Relaxed structures: Fm-3m Pt(111) on P3121 GaPO4(10-10)

8 cells of Pt(111) on 1 of GaPO4(10-10), with [1-21] along [1-210]; the film is strained by +0.5% and −0.9% in the plane and +0.4% along its normal. The learned potential PET-MAD placed the film on the substrate, for up to three pairs of terminations. DFT then relaxed up to 6 Å on each side of the interface, with the rest of the substrate held and the rest of the film rigid, and the same atoms of each slab alone.

The interface (Ga15O60P15Pt48), relaxed in r2SCAN+rVV10:
138
Lattice="4.8423 0 0 0 11.0317 0 0 0 50.4" pbc="T T F"
O 4.493 2.232 6.875
O 2.364 1.399 8.01
P 3.863 1.833 8.119
O 4.492 0.606 8.909
Ga 1.389 0.32 8.992
O 3.915 2.981 9.228
O 3.604 8.827 9.193
O 1.82 10.299 10.342
P 2.81 9.055 10.395
O 1.912 7.865 10.821
Ga 3.429 2.827 10.905
O 1.737 2.086 11.068
O 3.676 9.445 11.681
O 3.671 4.29 11.885
O 4.412 1.424 12.1
O 4.296 6.685 12.207
Ga 1.127 7.382 12.347
P 1.09 1.75 12.424
P 3.524 5.516 12.798
Ga 3.424 10.819 12.773
O 2.058 5.906 12.981
O 1.767 0.549 13.07
O 1.188 2.978 13.314
O 1.146 8.8 13.532
O 4.077 5.123 14.18
O 4.194 10.399 14.371
Ga 0.229 3.677 14.704
P 0.236 9.193 14.704
O 4.194 7.987 15.037
O 4.077 2.231 15.228
O 1.139 9.586 15.876
O 1.246 4.31 16.073
O 2.047 1.446 16.4
O 1.823 6.722 16.406
P 3.514 1.839 16.596
Ga 3.517 7.354 16.602
Ga 1.096 0 16.999
P 1.093 5.516 17.005
O 4.245 0.633 17.196
O 4.468 5.908 17.201
O 3.668 3.044 17.529
O 3.561 8.8 17.725
O 1.656 5.123 18.374
O 1.773 10.399 18.564
Ga 2.65 3.677 18.898
P 2.657 9.193 18.898
O 1.773 7.987 19.231
O 1.656 2.231 19.422
O 3.561 9.586 20.07
O 3.668 4.31 20.266
O 4.468 1.446 20.594
O 4.245 6.722 20.599
P 1.093 1.839 20.79
Ga 1.096 7.354 20.796
Ga 3.517 0 21.193
P 3.514 5.516 21.199
O 1.823 0.633 21.389
O 2.047 5.908 21.395
O 1.246 3.044 21.723
O 1.139 8.8 21.919
O 4.077 5.123 22.567
O 4.194 10.399 22.758
Ga 0.229 3.677 23.091
P 0.236 9.193 23.091
O 4.194 7.987 23.424
O 4.077 2.231 23.615
O 1.326 4.374 24.348
O 1.143 9.579 24.27
O 1.789 6.849 24.549
O 2.104 1.398 24.889
P 3.576 1.795 25.013
Ga 3.42 7.575 25.009
P 1.163 5.626 25.201
O 4.466 5.898 25.432
Ga 1.189 10.939 25.533
O 4.344 0.606 25.57
O 3.766 2.989 25.976
O 3.592 8.68 26.364
O 1.839 5.331 26.538
Ga 3.507 4.624 26.635
O 1.84 10.331 27.066
P 2.778 9.222 27.646
O 4.448 5.085 28.041
O 1.857 8.032 28.076
O 3.699 9.694 28.686
P 4.013 5.375 29.499
O 2.509 5.664 29.549
Ga 1.712 7.408 29.806
O 4.755 6.671 29.924
O 4.43 4.118 30.244
Pt 2.016 8.24 32.036
Pt 4.446 1.277 32.249
Pt 4.426 6.919 32.218
Pt 4.452 9.635 32.151
Pt 2.032 10.969 32.191
Pt 2.025 2.649 32.288
Pt 4.441 4.032 32.278
Pt 2.017 5.451 32.327
Pt 3.597 8.18 34.449
Pt 1.181 9.551 34.447
Pt 1.203 1.264 34.541
Pt 3.631 2.667 34.533
Pt 1.201 4.051 34.536
Pt 3.631 5.439 34.544
Pt 1.188 6.829 34.518
Pt 3.615 10.927 34.519
Pt 0.362 8.183 36.749
Pt 2.786 9.541 36.722
Pt 2.801 1.277 36.778
Pt 0.372 2.662 36.765
Pt 2.786 4.042 36.781
Pt 0.358 5.422 36.785
Pt 2.78 6.805 36.768
Pt 0.376 10.927 36.775
Pt 4.389 1.281 39.014
Pt 1.968 2.66 39.014
Pt 4.389 4.039 39.014
Pt 1.968 5.418 39.014
Pt 4.389 6.797 39.014
Pt 1.968 8.176 39.014
Pt 4.389 9.555 39.014
Pt 1.968 10.934 39.014
Pt 1.158 1.28 41.271
Pt 3.579 2.659 41.271
Pt 1.158 4.038 41.271
Pt 3.579 5.417 41.271
Pt 1.158 6.796 41.271
Pt 3.579 8.175 41.271
Pt 1.158 9.554 41.271
Pt 3.579 10.933 41.271
Pt 2.768 1.283 43.569
Pt 0.347 2.662 43.569
Pt 2.768 4.041 43.569
Pt 0.347 5.42 43.569
Pt 2.768 6.799 43.569
Pt 0.347 8.178 43.569
Pt 2.768 9.557 43.569
Pt 0.347 10.936 43.569

The strained slab of Fm-3m Pt(111) alone (Pt48), relaxed in r2SCAN+rVV10:
48
Lattice="4.8423 0 0 0 11.0317 0 0 0 25.6" pbc="T T F"
Pt 4.459 1.313 7.155
Pt 2.038 2.692 7.155
Pt 4.459 4.071 7.155
Pt 2.038 5.45 7.155
Pt 4.459 6.829 7.155
Pt 2.038 8.208 7.155
Pt 4.46 9.587 7.155
Pt 2.038 10.966 7.154
Pt 1.207 1.304 9.437
Pt 3.629 2.683 9.437
Pt 1.207 4.062 9.437
Pt 3.628 5.441 9.437
Pt 1.206 6.819 9.437
Pt 3.627 8.198 9.437
Pt 1.206 9.577 9.437
Pt 3.627 10.956 9.436
Pt 2.804 1.297 11.685
Pt 0.383 2.676 11.685
Pt 2.804 4.054 11.685
Pt 0.382 5.434 11.685
Pt 2.803 6.813 11.685
Pt 0.382 8.191 11.685
Pt 2.803 9.571 11.684
Pt 0.382 10.95 11.684
Pt 4.41 1.294 13.93
Pt 1.988 2.672 13.93
Pt 4.41 4.051 13.93
Pt 1.988 5.43 13.93
Pt 4.41 6.809 13.93
Pt 1.988 8.188 13.93
Pt 4.41 9.567 13.93
Pt 1.988 10.946 13.93
Pt 1.179 1.293 16.187
Pt 3.6 2.672 16.187
Pt 1.179 4.051 16.187
Pt 3.6 5.43 16.187
Pt 1.179 6.808 16.187
Pt 3.6 8.188 16.187
Pt 1.179 9.566 16.187
Pt 3.6 10.945 16.187
Pt 2.789 1.295 18.485
Pt 0.368 2.674 18.485
Pt 2.789 4.053 18.485
Pt 0.368 5.432 18.485
Pt 2.789 6.811 18.485
Pt 0.368 8.19 18.485
Pt 2.789 9.569 18.485
Pt 0.368 10.948 18.485
